Relaxed structures: CaMnAsH

Films of CaMnAsH with (100) faces were cut to different thicknesses. Each has the bulk's composition, and bare surfaces. Indices refer to the conventional cell of the ordered crystal (P4/nmm). The in-plane lattice was held at the bulk's, and all atoms relaxed.

CaMnAsH (P4/nmm), spin-polarized, relaxed in r2SCAN (VASP) (doubtful):
{"group": "P4/nmm", "origin": 2, "cell": {"a": 4.072, "c": 8.319}, "sites": [["As", "2c", 0.25, 0.25, 0.1885], ["Ca", "2c", 0.25, 0.25, 0.6375], ["H", "2b", 0.25, 0.75, 0.5], ["Mn", "2a", 0.25, 0.75, 0]]}

The (100) surface of CaMnAsH (P4/nmm), 3.8 Å film, spin-polarized, relaxed in PBEsol (our DFT code):
8
Lattice="3.7845 0 0 0 8.1348 0 0 0 14.8922" pbc="T T F"
As 0 1.359 6.27
H 1.892 4.292 6.412
Mn 1.892 0.036 6.571
Ca 0 5.337 6.828
Ca 1.892 2.798 8.064
Mn 0 8.099 8.321
H 0 3.843 8.48
As 1.892 6.776 8.622

The (100) surface of CaMnAsH (P4/nmm), 3.8 Å film, spin-polarized, relaxed in r2SCAN (VASP):
8
Lattice="4.0706 0 0 0 8.3301 0 0 0 14.8922" pbc="T T F"
As 0 1.216 6.179
Mn 2.035 0.003 6.515
H 2.035 4.592 6.504
Ca 0 5.524 7.047
Ca 2.035 2.806 7.845
H 0 3.738 8.389
Mn 0 8.327 8.377
As 2.035 7.114 8.713

The (100) surface of CaMnAsH (P4/nmm), 5.7 Å film, spin-polarized, relaxed in PBEsol (our DFT code):
12
Lattice="3.7845 0 0 0 8.1348 0 0 0 16.7845" pbc="T T F"
H 1.892 4.176 6.341
As 0 1.418 6.47
Ca 0 5.209 6.545
Mn 1.892 0.104 6.753
Ca 1.892 2.863 8.392
H 0 4.042 8.392
As 1.892 6.528 8.392
Mn 0 8.072 8.392
Mn 1.892 0.104 10.032
Ca 0 5.209 10.239
As 0 1.418 10.314
H 1.892 4.176 10.443

The (100) surface of CaMnAsH (P4/nmm), 5.7 Å film, spin-polarized, relaxed in r2SCAN (VASP) (doubtful):
12
Lattice="4.0706 0 0 0 8.3301 0 0 0 16.7845" pbc="T T F"
H 2.035 4.359 6.328
As 0 1.437 6.363
Mn 2.035 0.165 6.553
Ca 0 5.252 6.589
Ca 2.035 2.915 8.392
H 0 4.031 8.392
As 2.035 6.721 8.392
Mn 0 8.266 8.392
Mn 2.035 0.165 10.231
Ca 0 5.252 10.196
As 0 1.437 10.421
H 2.035 4.359 10.457

The (100) surface of CaMnAsH (P4/nmm), 7.6 Å film, spin-polarized, relaxed in PBEsol (our DFT code):
16
Lattice="3.7845 0 0 0 8.1348 0 0 0 18.6767" pbc="T T F"
H 1.892 4.325 6.332
As 0 1.388 6.432
Ca 0 5.37 6.597
Mn 1.892 0.092 6.724
Ca 1.892 2.92 8.258
H 0 4.108 8.379
Mn 0 8.111 8.422
As 1.892 6.623 8.493
As 0 1.512 10.183
Mn 1.892 0.024 10.255
H 1.892 4.027 10.297
Ca 0 5.215 10.419
Mn 0 8.043 11.952
Ca 1.892 2.765 12.08
As 1.892 6.747 12.244
H 0 3.809 12.345

The (100) surface of CaMnAsH (P4/nmm), 7.6 Å film, spin-polarized, relaxed in r2SCAN (VASP) (doubtful):
16
Lattice="4.0706 0 0 0 8.3301 0 0 0 18.6767" pbc="T T F"
Mn 2.035 0.254 6.251
As 0 1.653 6.26
H 2.035 4.291 6.381
Ca 0 5.153 6.558
As 2.035 6.829 8.142
Mn 0 0.089 8.31
Ca 2.035 2.946 8.334
H 0 4.099 8.453
H 2.035 4.231 10.224
Ca 0 5.384 10.343
Mn 2.035 8.242 10.366
As 0 1.501 10.534
Ca 2.035 3.178 12.119
H 0 4.039 12.295
As 2.035 6.677 12.417
Mn 0 8.076 12.426
